Relaxed structures: Pm-3m CsPbBr3(100) on P63/mmc AgAlO2(10-10)

2 cells of CsPbBr3(100) on 2 of AgAlO2(10-10), with [010] along [1-210]; the film is strained by +3.9% and −2.4% in the plane and +0.1% along its normal. The learned potential PET-MAD placed the film on the substrate, for up to three pairs of terminations. DFT then relaxed up to 6 Å on each side of the interface, with the rest of the substrate held and the rest of the film rigid, and the same atoms of each slab alone.

The interface (32 Ag, 32 Al, 24 Br, 8 Cs, 64 O and 8 Pb atoms), relaxed in r2SCAN+rVV10:
168
Lattice="5.7384 0 0 0 12.2236 0 0 0 56" pbc="T T F"
Ag 0.002 3.053 6.958
Ag 2.872 3.053 6.958
O 2.868 0.948 7.139
O 5.737 0.948 7.139
O 2.867 5.158 7.139
O 5.737 5.158 7.139
Al 1.434 0.211 7.976
Al 4.303 0.211 7.976
Al 1.434 5.895 7.975
Al 4.303 5.895 7.975
O 2.868 7.041 8.677
O 5.737 7.041 8.677
Ag 0.001 9.167 8.679
Ag 2.87 9.167 8.679
O 2.868 11.29 8.679
O 5.737 11.29 8.679
Ag 1.435 3.055 9.555
Ag 4.304 3.055 9.555
O 1.435 0.957 9.664
O 4.304 0.957 9.664
O 1.434 5.152 9.664
O 4.303 5.152 9.664
Al 0 6.134 10.428
Al 2.869 6.134 10.428
Al 0 12.2 10.428
Al 2.869 12.2 10.428
O 1.435 7.079 11.244
O 4.304 7.079 11.244
Ag 1.436 9.167 11.215
Ag 4.305 9.167 11.215
O 1.434 11.254 11.244
O 4.303 11.254 11.244
O 0 0.942 12.085
O 2.869 0.942 12.085
Ag 0.001 3.056 12.061
Ag 2.87 3.056 12.061
O 0 5.169 12.085
O 2.869 5.169 12.085
Al 1.435 0 12.906
Al 4.304 0 12.906
Al 1.435 6.112 12.906
Al 4.304 6.112 12.906
O 0 7.065 13.735
O 2.869 7.065 13.735
Ag 0 9.168 13.735
Ag 2.869 9.168 13.735
O 0 11.27 13.735
O 2.869 11.27 13.735
O 1.435 0.954 14.563
O 4.304 0.954 14.563
Ag 1.435 3.056 14.563
Ag 4.304 3.056 14.563
O 1.435 5.158 14.563
O 4.304 5.158 14.563
Al 0 0 15.391
Al 2.869 0 15.391
Al 0 6.112 15.391
Al 2.869 6.112 15.391
O 1.435 7.065 16.219
O 4.304 7.065 16.219
Ag 1.435 9.168 16.219
Ag 4.304 9.168 16.219
O 1.435 11.27 16.219
O 4.304 11.27 16.219
O 0 0.954 17.048
O 2.869 0.954 17.048
Ag 0 3.056 17.048
Ag 2.869 3.056 17.048
O 0 5.158 17.048
O 2.869 5.158 17.048
Al 1.435 0 17.876
Al 4.304 0 17.876
Al 1.435 6.112 17.876
Al 4.304 6.112 17.876
O 0 7.065 18.704
O 2.869 7.065 18.704
Ag 0 9.168 18.704
Ag 2.869 9.168 18.704
O 0 11.27 18.704
O 2.869 11.27 18.704
O 1.435 0.954 19.532
O 4.304 0.954 19.532
Ag 1.435 3.056 19.532
Ag 4.304 3.056 19.532
O 1.435 5.158 19.532
O 4.304 5.158 19.532
Al 0 0 20.361
Al 2.869 0 20.361
Al 0 6.112 20.361
Al 2.869 6.112 20.361
O 1.441 7.061 21.186
O 4.298 7.061 21.186
Ag 1.437 9.169 21.201
Ag 4.302 9.169 21.201
O 1.434 11.276 21.187
O 4.304 11.276 21.188
O 0 0.974 22.015
O 2.869 0.963 22.014
O 0.001 5.163 22.045
O 2.869 5.161 22.043
Ag 0 3.068 22.09
Ag 2.869 3.061 22.101
Al 1.44 0.032 22.82
Al 4.298 0.032 22.821
Al 1.447 6.111 22.84
Al 4.292 6.111 22.84
O 0 7.132 23.576
O 0 11.293 23.619
O 2.869 11.254 23.634
O 2.87 7.086 23.677
Ag 0 9.216 23.706
Ag 2.869 9.168 23.721
O 1.46 0.959 24.517
O 4.278 0.958 24.517
O 1.421 5.229 24.585
O 4.318 5.229 24.585
Ag 1.437 3.097 24.68
Ag 4.302 3.097 24.68
Al 0.001 6.358 25.196
Al 0 12.181 25.226
Al 2.869 12.091 25.275
Al 2.869 6.257 25.382
O 1.386 7.093 26.171
O 4.354 7.09 26.173
O 1.398 11.372 26.156
O 4.339 11.373 26.157
Ag 1.432 9.229 26.309
Ag 4.306 9.229 26.31
Br 5.737 2.256 27.252
Br 2.867 4.762 27.831
Pb 5.723 6.004 28.264
Pb 5.73 11.807 28.363
Br 5.719 8.719 29.204
Br 2.863 12.156 29.156
Br 5.72 5.398 31.162
Br 5.731 0.208 31.367
Cs 2.854 2.844 31.393
Cs 2.853 9.514 31.614
Br 5.724 3.004 34.213
Br 2.855 6.06 34.213
Pb 5.724 6.06 34.213
Br 5.724 9.116 34.213
Br 2.855 12.172 34.213
Pb 5.724 12.172 34.213
Cs 2.855 3.004 37.155
Br 5.724 6.06 37.155
Cs 2.855 9.116 37.155
Br 5.724 12.172 37.155
Br 5.724 3.004 40.098
Br 2.855 6.06 40.098
Pb 5.724 6.06 40.098
Br 5.724 9.116 40.098
Br 2.855 12.172 40.098
Pb 5.724 12.172 40.098
Cs 2.855 3.004 43.041
Br 5.724 6.06 43.041
Cs 2.855 9.116 43.041
Br 5.724 12.172 43.041
Br 5.711 3.001 45.935
Br 2.844 6.036 45.905
Br 5.711 9.113 45.935
Br 2.844 12.148 45.905
Pb 5.713 6.064 46.113
Pb 5.713 12.176 46.113
Cs 2.85 3.001 48.344
Cs 2.85 9.113 48.344
Br 5.691 6.049 49.003
Br 5.691 12.161 49.003

The strained slab of Pm-3m CsPbBr3(100) alone (24 Br, 8 Cs and 8 Pb atoms), relaxed in r2SCAN+rVV10:
40
Lattice="5.7384 0 0 0 12.2236 0 0 0 34.56" pbc="T T F"
Pb 5.718 0.082 7.016
Pb 5.716 6.193 7.012
Br 5.72 2.931 7.349
Br 5.718 9.043 7.326
Br 2.846 6.012 7.399
Br 2.85 12.134 7.405
Cs 2.852 2.991 9.823
Br 5.713 5.974 9.82
Cs 2.848 9.098 9.814
Br 5.724 12.059 9.822
Br 5.725 3.008 12.794
Br 2.856 6.064 12.794
Pb 5.725 6.064 12.794
Br 5.725 9.12 12.794
Br 2.856 12.176 12.794
Pb 5.725 12.176 12.794
Cs 2.856 3.008 15.737
Br 5.725 6.064 15.737
Cs 2.856 9.12 15.737
Br 5.725 12.176 15.737
Br 5.725 3.008 18.679
Br 2.856 6.064 18.679
Pb 5.725 6.064 18.679
Br 5.725 9.12 18.679
Br 2.856 12.176 18.679
Pb 5.725 12.176 18.679
Cs 2.856 3.008 21.622
Br 5.725 6.064 21.622
Cs 2.856 9.12 21.622
Br 5.725 12.176 21.622
Br 5.712 3.005 24.517
Br 2.844 6.04 24.487
Br 5.712 9.117 24.517
Br 2.844 12.152 24.487
Pb 5.713 6.068 24.695
Pb 5.713 12.18 24.695
Cs 2.85 3.005 26.925
Cs 2.85 9.116 26.925
Br 5.692 6.053 27.584
Br 5.692 12.165 27.584

The interface (32 Ag, 32 Al, 24 Br, 8 Cs, 64 O and 8 Pb atoms), relaxed in r2SCAN+rVV10:
168
Lattice="5.7384 0 0 0 12.2236 0 0 0 56" pbc="T T F"
Ag 0.002 3.053 6.906
Ag 2.872 3.053 6.906
O 2.868 0.948 7.087
O 5.737 0.948 7.087
O 2.867 5.158 7.087
O 5.737 5.158 7.087
Al 1.434 0.211 7.924
Al 4.303 0.211 7.924
Al 1.434 5.895 7.923
Al 4.303 5.895 7.923
O 2.868 7.041 8.626
O 5.737 7.041 8.626
Ag 0.001 9.167 8.627
Ag 2.87 9.167 8.627
O 2.868 11.29 8.627
O 5.737 11.29 8.627
Ag 1.435 3.055 9.504
Ag 4.304 3.055 9.504
O 1.435 0.957 9.612
O 4.304 0.957 9.612
O 1.434 5.152 9.612
O 4.303 5.152 9.612
Al 0 6.134 10.376
Al 2.869 6.134 10.376
Al 0 12.2 10.376
Al 2.869 12.2 10.376
O 1.435 7.079 11.192
O 4.304 7.079 11.192
Ag 1.436 9.167 11.163
Ag 4.305 9.167 11.163
O 1.434 11.254 11.193
O 4.303 11.254 11.193
O 0 0.942 12.033
O 2.869 0.942 12.033
Ag 0.001 3.056 12.009
Ag 2.87 3.056 12.009
O 0 5.169 12.033
O 2.869 5.169 12.033
Al 1.435 0 12.854
Al 4.304 0 12.854
Al 1.435 6.112 12.854
Al 4.304 6.112 12.854
O 0 7.065 13.683
O 2.869 7.065 13.683
Ag 0 9.168 13.683
Ag 2.869 9.168 13.683
O 0 11.27 13.683
O 2.869 11.27 13.683
O 1.435 0.954 14.511
O 4.304 0.954 14.511
Ag 1.435 3.056 14.511
Ag 4.304 3.056 14.511
O 1.435 5.158 14.511
O 4.304 5.158 14.511
Al 0 0 15.339
Al 2.869 0 15.339
Al 0 6.112 15.339
Al 2.869 6.112 15.339
O 1.435 7.065 16.168
O 4.304 7.065 16.168
Ag 1.435 9.168 16.168
Ag 4.304 9.168 16.168
O 1.435 11.27 16.168
O 4.304 11.27 16.168
O 0 0.954 16.996
O 2.869 0.954 16.996
Ag 0 3.056 16.996
Ag 2.869 3.056 16.996
O 0 5.158 16.996
O 2.869 5.158 16.996
Al 1.435 0 17.824
Al 4.304 0 17.824
Al 1.435 6.112 17.824
Al 4.304 6.112 17.824
O 0 7.065 18.652
O 2.869 7.065 18.652
Ag 0 9.168 18.652
Ag 2.869 9.168 18.652
O 0 11.27 18.652
O 2.869 11.27 18.652
O 1.435 0.954 19.481
O 4.304 0.954 19.481
Ag 1.435 3.056 19.481
Ag 4.304 3.056 19.481
O 1.435 5.158 19.481
O 4.304 5.158 19.481
Al 0 0 20.309
Al 2.869 0 20.309
Al 0 6.112 20.309
Al 2.869 6.112 20.309
O 1.436 7.057 21.136
O 4.302 7.057 21.136
O 1.436 11.278 21.137
O 4.302 11.278 21.137
Ag 1.434 9.168 21.156
Ag 4.305 9.168 21.156
O 0 0.965 21.974
O 2.869 0.963 21.976
Ag 0 3.056 22.024
Ag 2.869 3.056 22.023
O 0 5.147 21.974
O 2.869 5.149 21.976
Al 1.437 0.026 22.784
Al 4.301 0.026 22.784
Al 1.437 6.086 22.784
Al 4.301 6.086 22.784
O 0 7.075 23.556
O 2.869 7.074 23.583
O 0 11.261 23.557
O 2.869 11.262 23.583
Ag 0 9.168 23.673
Ag 2.869 9.168 23.665
O 1.435 0.945 24.515
O 4.304 0.945 24.515
O 1.435 5.167 24.515
O 4.304 5.167 24.515
Ag 1.439 3.056 24.591
Ag 4.3 3.056 24.592
Al 0 6.292 25.204
Al 0 12.044 25.206
Al 2.869 6.288 25.252
Al 2.869 12.047 25.252
O 1.417 7.001 26.11
O 4.322 7.001 26.11
O 1.417 11.335 26.111
O 4.322 11.335 26.111
Ag 1.418 9.168 26.236
Ag 4.321 9.168 26.236
Br 2.884 3.073 28.111
Br 2.871 9.167 28.644
Cs 0.004 6.313 28.936
Cs 0.006 11.987 28.948
Pb 2.879 3.05 31.169
Br 0.01 2.979 31.355
Br 2.877 6.084 31.478
Br 0.008 9.125 31.522
Pb 2.877 9.162 31.505
Br 2.877 12.221 31.483
Cs 0.01 0.011 34.358
Br 2.879 3.067 34.358
Cs 0.01 6.123 34.358
Br 2.879 9.179 34.358
Br 2.879 0.011 37.3
Br 0.01 3.067 37.3
Pb 2.879 3.067 37.3
Br 2.879 6.123 37.3
Br 0.01 9.179 37.3
Pb 2.879 9.179 37.3
Cs 0.01 0.011 40.243
Br 2.879 3.067 40.243
Cs 0.01 6.123 40.243
Br 2.879 9.179 40.243
Br 2.879 0.011 43.186
Br 0.01 3.067 43.186
Pb 2.879 3.067 43.186
Br 2.879 6.123 43.186
Br 0.01 9.179 43.186
Pb 2.879 9.179 43.186
Cs 0.009 0.007 46.172
Br 2.871 3.062 46.178
Cs 0.009 6.119 46.172
Br 2.871 9.174 46.178
Br 0.012 3.055 48.576
Br 0.012 9.167 48.576
Br 2.872 0 48.693
Br 2.872 6.111 48.693
Pb 2.88 3.043 49.002
Pb 2.88 9.155 49.002

The strained slab of Pm-3m CsPbBr3(100) alone (24 Br, 8 Cs and 8 Pb atoms), relaxed in r2SCAN+rVV10:
40
Lattice="5.7384 0 0 0 12.2236 0 0 0 34.56" pbc="T T F"
Br 2.861 3.223 7.002
Br 2.835 9.272 6.999
Cs 0.088 5.954 7.679
Cs 0.082 12.044 7.681
Pb 2.909 3.054 9.896
Pb 2.905 9.159 9.9
Br 0.041 2.869 10.018
Br 0.038 9 10.034
Br 2.931 12.199 10.043
Br 2.932 6.087 10.066
Cs 0.031 0.053 12.94
Br 2.9 3.109 12.94
Cs 0.031 6.165 12.94
Br 2.9 9.221 12.94
Br 2.9 0.053 15.882
Br 0.031 3.109 15.882
Pb 2.9 3.109 15.882
Br 2.9 6.165 15.882
Br 0.031 9.221 15.882
Pb 2.9 9.221 15.882
Cs 0.031 0.053 18.825
Br 2.9 3.109 18.825
Cs 0.031 6.165 18.825
Br 2.9 9.221 18.825
Br 2.9 0.053 21.768
Br 0.031 3.109 21.768
Pb 2.9 3.109 21.768
Br 2.9 6.165 21.768
Br 0.031 9.221 21.768
Pb 2.9 9.221 21.768
Cs 0.029 0.049 24.754
Br 2.892 3.104 24.76
Cs 0.029 6.161 24.754
Br 2.892 9.216 24.76
Br 0.033 3.097 27.158
Br 0.033 9.209 27.158
Br 2.893 0.042 27.275
Br 2.893 6.153 27.275
Pb 2.901 3.085 27.583
Pb 2.901 9.197 27.583
